Relaxed structures from a DFT study of gaseous RhCp(CO)(CNMe); name: carbonyl(cyclopentadienyl)(methyl isocyanide)rhodium

They can include metastable forms and fragments. An ion may have rearranged or come apart. Learned potentials proposed many of the starting structures.

The neutral form of RhCp(CO)(CNMe) (8 C, 8 H, 1 N, 1 O and 1 Rh atoms, singlet), relaxed in ωB97X-D3(BJ):
19
pbc="F F F"
Rh -0.717 0.152 -0.2
C -0.327 0.428 2.026
C 0.115 1.62 1.33
C -1.011 2.232 0.74
C -2.136 1.374 0.99
C -1.723 0.31 1.864
H 0.312 -0.236 2.608
H 1.138 1.994 1.305
H -1.02 3.152 0.157
H -3.161 1.569 0.675
H -2.362 -0.469 2.276
C -1.681 -0.35 -1.688
O -2.28 -0.662 -2.618
C 0.797 -0.806 -0.865
N 1.731 -1.383 -1.254
C 2.86 -2.09 -1.74
H 2.568 -2.699 -2.608
H 3.645 -1.383 -2.045
H 3.254 -2.752 -0.955

The cation of RhCp(CO)(CNMe) (8 C, 8 H, 1 N, 1 O and 1 Rh atoms, charge +1, doublet), relaxed in ωB97X-D3(BJ):
19
pbc="F F F"
Rh -0.809 0.048 -0.125
C -0.205 0.45 1.941
C 0.058 1.642 1.17
C -1.176 2.101 0.651
C -2.211 1.202 1.106
C -1.614 0.235 1.966
H 0.539 -0.131 2.486
H 1.036 2.09 0.994
H -1.32 2.968 0.007
H -3.277 1.301 0.897
H -2.132 -0.578 2.475
C -1.688 0.11 -1.853
O -2.206 0.207 -2.852
C 0.798 -0.937 -0.795
N 1.738 -1.488 -1.167
C 2.9 -2.176 -1.637
H 2.59 -2.952 -2.349
H 3.564 -1.455 -2.133
H 3.414 -2.635 -0.781

The anion of RhCp(CO)(CNMe) (8 C, 8 H, 1 N, 1 O and 1 Rh atoms, charge -1, doublet), relaxed in ωB97X-D3(BJ):
19
pbc="F F F"
Rh -0.149 0.395 -0.308
C -0.416 0.395 2.067
C -0.085 1.741 1.707
C -1.134 2.254 0.907
C -2.114 1.223 0.762
C -1.686 0.088 1.513
H 0.197 -0.271 2.677
H 0.84 2.259 1.964
H -1.177 3.248 0.46
H -3.048 1.304 0.204
H -2.22 -0.858 1.609
C -0.457 -0.064 -2.024
O -0.639 -0.364 -3.136
C 1.698 -0.197 -0.493
N 2.463 -1.065 -0.914
C 2.054 -2.28 -1.608
H 0.961 -2.435 -1.548
H 2.343 -2.221 -2.671
H 2.568 -3.153 -1.17
